Relaxed structures from a DFT study of WCl5 adsorbed on bare RuAl(110)

They can include metastable forms and reference structures, such as a clean host or a free molecule. Learned potentials proposed many of the starting structures, and made any amorphous part.

A slab (Al32Cl5Ru32W, net moment 1.7 μB), relaxed in r2SCAN+rVV10 with the first 32 atoms held:
70
Lattice="11.9071 0 0 -5.9535 8.4196 0 0 0 27" pbc="T T F"
Al 1.488 0 5
Al 4.465 0 5
Al 7.442 0 5
Al 10.419 0 5
Ru 0 2.105 5
Ru 2.977 2.105 5
Ru 5.954 2.105 5
Ru 8.93 2.105 5
Al -1.488 4.21 5
Al 1.488 4.21 5
Al 4.465 4.21 5
Al 7.442 4.21 5
Ru -2.977 6.315 5
Ru 0 6.315 5
Ru 2.977 6.315 5
Ru 5.954 6.315 5
Ru 0 0 7.105
Ru 2.977 0 7.105
Ru 5.954 0 7.105
Ru 8.93 0 7.105
Al -1.488 2.105 7.105
Al 1.488 2.105 7.105
Al 4.465 2.105 7.105
Al 7.442 2.105 7.105
Ru -2.977 4.21 7.105
Ru 0 4.21 7.105
Ru 2.977 4.21 7.105
Ru 5.954 4.21 7.105
Al -4.465 6.315 7.105
Al -1.488 6.315 7.105
Al 1.488 6.315 7.105
Al 4.465 6.315 7.105
Al 1.49 0.008 9.216
Al 4.466 0.003 9.178
Al 10.394 0.001 9.177
Ru -0.007 2.106 9.228
Ru 2.975 2.091 9.209
Ru 5.958 2.106 9.192
Ru 8.927 2.111 9.205
Al -1.5 4.219 9.189
Al 1.497 4.215 9.171
Al 4.475 4.208 9.191
Al 7.438 4.215 9.215
Ru -2.975 6.331 9.197
Ru 0.004 6.314 9.176
Ru 2.975 6.311 9.181
Ru 5.956 6.325 9.204
Al 1.495 8.409 9.214
Al 1.508 2.162 11.25
Al -1.508 6.249 11.242
Al 4.5 6.234 11.248
Al -4.469 6.326 11.21
Al 7.445 1.926 11.264
Al 4.468 2.142 11.253
Al -1.495 2.232 11.278
Ru 2.972 4.24 11.275
Ru 8.887 4.234 11.339
Ru 0.034 4.267 11.268
Al 1.515 6.369 11.28
Ru -0.075 8.374 11.263
Ru 3.078 8.356 11.32
Ru 5.992 4.191 11.362
Ru 0.015 0.003 11.479
Ru -2.975 8.41 11.531
Cl 7.496 3.355 13.178
Cl 10.196 0.833 13.27
W 1.364 0.049 13.399
Cl -2.231 8.313 13.888
Cl 1.184 2.076 14.415
Cl 6.826 6.625 14.626

A slab (Al32Cl5Ru32W, net moment 1.7 μB), relaxed in r2SCAN+rVV10 with the first 32 atoms held:
70
Lattice="11.9071 0 0 -5.9535 8.4196 0 0 0 27" pbc="T T F"
Al 1.488 0 5
Al 4.465 0 5
Al 7.442 0 5
Al 10.419 0 5
Ru 0 2.105 5
Ru 2.977 2.105 5
Ru 5.954 2.105 5
Ru 8.93 2.105 5
Al -1.488 4.21 5
Al 1.488 4.21 5
Al 4.465 4.21 5
Al 7.442 4.21 5
Ru -2.977 6.315 5
Ru 0 6.315 5
Ru 2.977 6.315 5
Ru 5.954 6.315 5
Ru 0 0 7.105
Ru 2.977 0 7.105
Ru 5.954 0 7.105
Ru 8.93 0 7.105
Al -1.488 2.105 7.105
Al 1.488 2.105 7.105
Al 4.465 2.105 7.105
Al 7.442 2.105 7.105
Ru -2.977 4.21 7.105
Ru 0 4.21 7.105
Ru 2.977 4.21 7.105
Ru 5.954 4.21 7.105
Al -4.465 6.315 7.105
Al -1.488 6.315 7.105
Al 1.488 6.315 7.105
Al 4.465 6.315 7.105
Al 7.452 0.002 9.189
Ru -0.004 2.098 9.208
Ru 2.97 2.101 9.231
Ru 5.952 2.116 9.206
Ru 8.934 2.106 9.19
Al -1.482 4.221 9.214
Al 1.464 4.207 9.178
Al 4.466 4.199 9.216
Al 7.443 4.207 9.176
Ru -2.974 6.316 9.174
Ru 0 6.319 9.18
Ru 2.978 6.303 9.205
Ru 5.952 6.295 9.198
Al -4.478 8.409 9.191
Al -1.48 8.412 9.171
Al 4.46 8.415 9.215
Al 4.489 2.05 11.247
Al 7.447 2.066 11.249
Al 4.458 6.302 11.216
Al -4.488 6.383 11.24
Al 1.481 1.968 11.283
Al -1.493 2.281 11.265
Ru 0.099 4.272 11.32
Ru 8.853 4.259 11.264
Al -1.456 6.257 11.274
Al 1.521 6.39 11.251
Ru -2.934 8.358 11.273
Ru -0.003 8.389 11.275
Ru 5.905 8.391 11.339
Ru 8.961 0.016 11.356
Ru 2.995 4.205 11.485
Ru 5.96 4.216 11.526
Cl 10.47 0.851 13.174
Cl 1.247 3.355 13.265
W 4.35 4.159 13.396
Cl 6.716 4.288 13.879
Cl 4.158 2.133 14.414
Cl 3.868 6 14.628

A slab (Al32Cl5Ru32W, net moment 1.7 μB), relaxed in r2SCAN+rVV10 with the first 32 atoms held:
70
Lattice="11.9071 0 0 -5.9535 8.4196 0 0 0 27" pbc="T T F"
Al 1.488 0 5
Al 4.465 0 5
Al 7.442 0 5
Al 10.419 0 5
Ru 0 2.105 5
Ru 2.977 2.105 5
Ru 5.954 2.105 5
Ru 8.93 2.105 5
Al -1.488 4.21 5
Al 1.488 4.21 5
Al 4.465 4.21 5
Al 7.442 4.21 5
Ru -2.977 6.315 5
Ru 0 6.315 5
Ru 2.977 6.315 5
Ru 5.954 6.315 5
Ru 0 0 7.105
Ru 2.977 0 7.105
Ru 5.954 0 7.105
Ru 8.93 0 7.105
Al -1.488 2.105 7.105
Al 1.488 2.105 7.105
Al 4.465 2.105 7.105
Al 7.442 2.105 7.105
Ru -2.977 4.21 7.105
Ru 0 4.21 7.105
Ru 2.977 4.21 7.105
Ru 5.954 4.21 7.105
Al -4.465 6.315 7.105
Al -1.488 6.315 7.105
Al 1.488 6.315 7.105
Al 4.465 6.315 7.105
Al 10.425 0.011 9.214
Ru 0 2.11 9.18
Ru 2.977 2.093 9.204
Ru 5.952 2.085 9.198
Ru 8.933 2.106 9.174
Al -1.48 4.203 9.171
Al 1.498 4.212 9.189
Al 4.46 4.205 9.215
Al 7.429 4.199 9.191
Ru -2.984 6.311 9.231
Ru -0.002 6.326 9.206
Ru 2.98 6.316 9.19
Ru 5.949 6.308 9.209
Al -4.49 8.417 9.178
Al -1.488 8.409 9.216
Al 1.489 8.417 9.177
Al 4.457 2.093 11.215
Al 7.419 2.173 11.241
Al -1.464 6.26 11.247
Al 1.493 6.277 11.25
Ru 8.854 0.05 11.266
Ru 0.099 0.061 11.319
Al 10.452 2.047 11.274
Al 1.52 2.18 11.25
Ru -2.933 4.148 11.273
Ru -0.004 4.181 11.274
Ru 5.906 4.181 11.339
Al 7.436 6.178 11.283
Al 4.46 6.49 11.264
Ru 3.007 4.226 11.355
Ru 5.959 0.008 11.526
Ru -2.959 8.415 11.484
Cl 4.516 5.058 13.174
Cl -4.705 7.567 13.264
W -1.604 8.373 13.396
Cl 6.714 0.083 13.881
Cl -1.797 6.351 14.42
Cl 3.864 1.798 14.621

A slab (Al32Cl5Ru32W, net moment 0.6 μB), relaxed in rev-vdW-DF2 with the first 32 atoms held:
70
Lattice="11.9714 0 0 -5.9857 8.465 0 0 0 27.1458" pbc="T T F"
Al 1.496 0 5.027
Al 4.489 0 5.027
Al 7.482 0 5.027
Al 10.475 0 5.027
Ru 0 2.116 5.027
Ru 2.993 2.116 5.027
Ru 5.986 2.116 5.027
Ru 8.978 2.116 5.027
Al -1.496 4.233 5.027
Al 1.496 4.233 5.027
Al 4.489 4.233 5.027
Al 7.482 4.233 5.027
Ru -2.993 6.349 5.027
Ru 0 6.349 5.027
Ru 2.993 6.349 5.027
Ru 5.986 6.349 5.027
Ru 0 0 7.143
Ru 2.993 0 7.143
Ru 5.986 0 7.143
Ru 8.978 0 7.143
Al -1.496 2.116 7.143
Al 1.496 2.116 7.143
Al 4.489 2.116 7.143
Al 7.482 2.116 7.143
Ru -2.993 4.233 7.143
Ru 0 4.233 7.143
Ru 2.993 4.233 7.143
Ru 5.986 4.233 7.143
Al -4.489 6.349 7.143
Al -1.496 6.349 7.143
Al 1.496 6.349 7.143
Al 4.489 6.349 7.143
Ru -0.016 2.117 9.213
Ru 2.948 2.117 9.197
Ru 6.031 2.116 9.197
Ru 8.994 2.116 9.213
Al -1.499 4.248 9.224
Al 4.492 8.45 9.224
Al 4.49 -0.001 9.276
Al 1.498 4.241 9.271
Al 4.489 4.234 9.276
Al 7.481 4.241 9.272
Ru 2.992 6.33 9.263
Ru 5.986 6.329 9.262
Ru -2.993 6.369 9.262
Ru 0.001 6.368 9.263
Al -4.488 8.457 9.271
Al 1.495 8.457 9.271
Al 4.489 2.117 11.04
Al 1.401 2.123 11.295
Al 7.577 2.111 11.295
Ru -2.945 4.254 11.323
Ru -0.054 4.258 11.32
Ru 3.047 8.441 11.32
Ru 5.938 8.445 11.323
Al -1.496 2.117 11.355
Al -4.489 6.349 11.369
Al 1.497 6.349 11.37
Al 4.495 6.255 11.359
Al -1.502 6.443 11.359
Ru 2.958 0.087 11.503
Ru 6.015 0.086 11.507
Ru 2.963 4.147 11.506
Ru 6.02 4.146 11.503
W 4.49 2.116 13.603
Cl 2.78 0.44 13.855
Cl 6.145 0.384 13.866
Cl 2.835 3.848 13.865
Cl 6.2 3.792 13.854
Cl 4.49 2.12 15.977

A slab (Al32Cl5Ru32W, net moment 0.8 μB), relaxed in vdW-DF2 with the first 32 atoms held:
70
Lattice="12.2309 0 0 -6.1155 8.6486 0 0 0 27.7344" pbc="T T F"
Al 1.528 0 5.136
Al 4.586 0 5.136
Al 7.644 0 5.136
Al 10.702 0 5.136
Ru 0 2.162 5.136
Ru 3.058 2.162 5.136
Ru 6.116 2.162 5.136
Ru 9.173 2.162 5.136
Al -1.529 4.324 5.136
Al 1.529 4.324 5.136
Al 4.586 4.324 5.136
Al 7.644 4.324 5.136
Ru -3.058 6.487 5.136
Ru 0 6.487 5.136
Ru 3.058 6.487 5.136
Ru 6.116 6.487 5.136
Ru 0 0 7.298
Ru 3.058 0 7.298
Ru 6.116 0 7.298
Ru 9.173 0 7.298
Al -1.528 2.162 7.298
Al 1.529 2.162 7.298
Al 4.586 2.162 7.298
Al 7.644 2.162 7.298
Ru -3.058 4.324 7.298
Ru 0 4.324 7.298
Ru 3.058 4.324 7.298
Ru 6.116 4.324 7.298
Al -4.586 6.487 7.298
Al -1.528 6.487 7.298
Al 1.529 6.487 7.298
Al 4.586 6.487 7.298
Ru -0.016 2.163 9.405
Ru 3.024 2.163 9.408
Ru 6.149 2.162 9.408
Ru 9.19 2.162 9.405
Al -1.531 4.341 9.42
Al 4.588 8.632 9.419
Al 4.587 0.004 9.488
Al 1.533 4.331 9.467
Al 4.586 4.321 9.488
Al 7.64 4.331 9.468
Ru -3.058 6.511 9.457
Ru 0 6.51 9.458
Ru 3.058 6.463 9.458
Ru 6.116 6.462 9.457
Al -4.582 8.642 9.468
Al 1.524 8.642 9.467
Al 4.587 2.162 11.327
Al 1.428 2.166 11.518
Al 7.746 2.157 11.517
Al -1.529 2.163 11.593
Ru -3.011 4.346 11.563
Ru -0.052 4.35 11.561
Al 4.592 6.389 11.593
Al -4.587 6.487 11.6
Al 1.529 6.486 11.601
Al -1.534 6.583 11.593
Ru 3.111 8.623 11.561
Ru 6.068 8.627 11.563
Ru 3.014 0.075 11.756
Ru 6.159 0.073 11.758
Ru 6.16 4.25 11.755
Ru 3.014 4.252 11.756
W 4.588 2.156 13.986
Cl 2.844 0.404 14.214
Cl 6.302 0.374 14.22
Cl 2.873 3.939 14.219
Cl 6.33 3.909 14.212
Cl 4.587 2.158 16.398

A slab (Al32Cl5Ru32W), relaxed in rev-vdW-DF2 with the first 32 atoms held:
70
Lattice="11.9714 0 0 -5.9857 8.465 0 0 0 27.1458" pbc="T T F"
Al 1.496 0 5.027
Al 4.489 0 5.027
Al 7.482 0 5.027
Al 10.475 0 5.027
Ru 0 2.116 5.027
Ru 2.993 2.116 5.027
Ru 5.986 2.116 5.027
Ru 8.978 2.116 5.027
Al -1.496 4.233 5.027
Al 1.496 4.233 5.027
Al 4.489 4.233 5.027
Al 7.482 4.233 5.027
Ru -2.993 6.349 5.027
Ru 0 6.349 5.027
Ru 2.993 6.349 5.027
Ru 5.986 6.349 5.027
Ru 0 0 7.143
Ru 2.993 0 7.143
Ru 5.986 0 7.143
Ru 8.978 0 7.143
Al -1.496 2.116 7.143
Al 1.496 2.116 7.143
Al 4.489 2.116 7.143
Al 7.482 2.116 7.143
Ru -2.993 4.233 7.143
Ru 0 4.233 7.143
Ru 2.993 4.233 7.143
Ru 5.986 4.233 7.143
Al -4.489 6.349 7.143
Al -1.496 6.349 7.143
Al 1.496 6.349 7.143
Al 4.489 6.349 7.143
Al 1.521 0.004 9.228
Al 4.484 0.005 9.224
Ru 5.989 2.114 9.233
Al -1.51 4.237 9.24
Al 1.502 4.239 9.215
Al 4.497 4.228 9.228
Ru 2.99 6.343 9.238
Ru 5.984 6.344 9.248
Ru -2.987 6.364 9.243
Ru 0.003 6.352 9.23
Al 4.448 8.459 9.198
Ru -0.011 2.119 9.298
Ru 2.992 2.105 9.255
Ru 8.982 2.12 9.27
Al 7.484 4.23 9.255
Al 1.508 8.452 9.264
Al 7.466 1.952 11.332
Al 1.534 2.217 11.329
Al 4.495 2.162 11.332
Ru 0.021 4.287 11.304
Ru 3.006 4.284 11.306
Al -1.524 6.287 11.344
Al -4.477 6.357 11.273
Ru -0.08 8.424 11.304
Ru 0.037 0.022 11.376
Ru 6.008 4.235 11.385
Ru 8.928 4.26 11.379
Al 4.525 6.313 11.351
Al 1.524 6.407 11.379
Ru 3.11 8.428 11.374
Al -1.507 2.211 11.47
Ru 2.986 0.013 11.573
Cl 7.476 3.449 13.224
W 1.234 0.079 13.355
Cl 9.754 1.013 13.487
Cl -2.337 8.427 13.938
Cl 1.027 2.121 14.367
Cl 6.729 6.665 14.548

A slab (Al32Cl5Ru32W), relaxed in vdW-DF2 with the first 32 atoms held:
70
Lattice="12.2309 0 0 -6.1155 8.6486 0 0 0 27.7344" pbc="T T F"
Al 1.528 0 5.136
Al 4.586 0 5.136
Al 7.644 0 5.136
Al 10.702 0 5.136
Ru 0 2.162 5.136
Ru 3.058 2.162 5.136
Ru 6.116 2.162 5.136
Ru 9.173 2.162 5.136
Al -1.529 4.324 5.136
Al 1.529 4.324 5.136
Al 4.586 4.324 5.136
Al 7.644 4.324 5.136
Ru -3.058 6.487 5.136
Ru 0 6.487 5.136
Ru 3.058 6.487 5.136
Ru 6.116 6.487 5.136
Ru 0 0 7.298
Ru 3.058 0 7.298
Ru 6.116 0 7.298
Ru 9.173 0 7.298
Al -1.528 2.162 7.298
Al 1.529 2.162 7.298
Al 4.586 2.162 7.298
Al 7.644 2.162 7.298
Ru -3.058 4.324 7.298
Ru 0 4.324 7.298
Ru 3.058 4.324 7.298
Ru 6.116 4.324 7.298
Al -4.586 6.487 7.298
Al -1.528 6.487 7.298
Al 1.529 6.487 7.298
Al 4.586 6.487 7.298
Al 1.552 0.006 9.437
Al 4.59 0.008 9.411
Ru 3.057 2.142 9.449
Ru 6.122 2.166 9.434
Al -1.549 4.329 9.443
Al 1.536 4.328 9.41
Al 4.589 4.325 9.427
Al 7.647 4.329 9.449
Ru -3.047 6.512 9.438
Ru 0.004 6.487 9.421
Ru 3.052 6.483 9.429
Ru 6.111 6.491 9.444
Al 4.545 8.645 9.402
Ru -0.017 2.156 9.502
Ru 9.173 2.166 9.484
Al 1.542 8.633 9.463
Ru 0.034 4.364 11.549
Al -4.565 6.508 11.49
Ru -0.099 8.593 11.547
Al 7.613 1.954 11.582
Al 1.575 2.243 11.554
Al 4.593 2.227 11.552
Ru 3.054 4.371 11.557
Ru 6.127 4.356 11.612
Ru 9.109 4.365 11.617
Al -1.55 6.39 11.573
Al 4.612 6.443 11.581
Al 1.554 6.549 11.618
Ru 3.183 8.592 11.619
Ru 0.068 0.01 11.702
Al -1.549 2.279 11.728
Ru 3.082 0.01 11.855
Cl 7.563 3.405 13.536
W 1.332 0.05 13.698
Cl 10.008 1.099 13.795
Cl -2.287 8.58 14.317
Cl 1.085 2.069 14.833
Cl 6.959 6.794 14.938
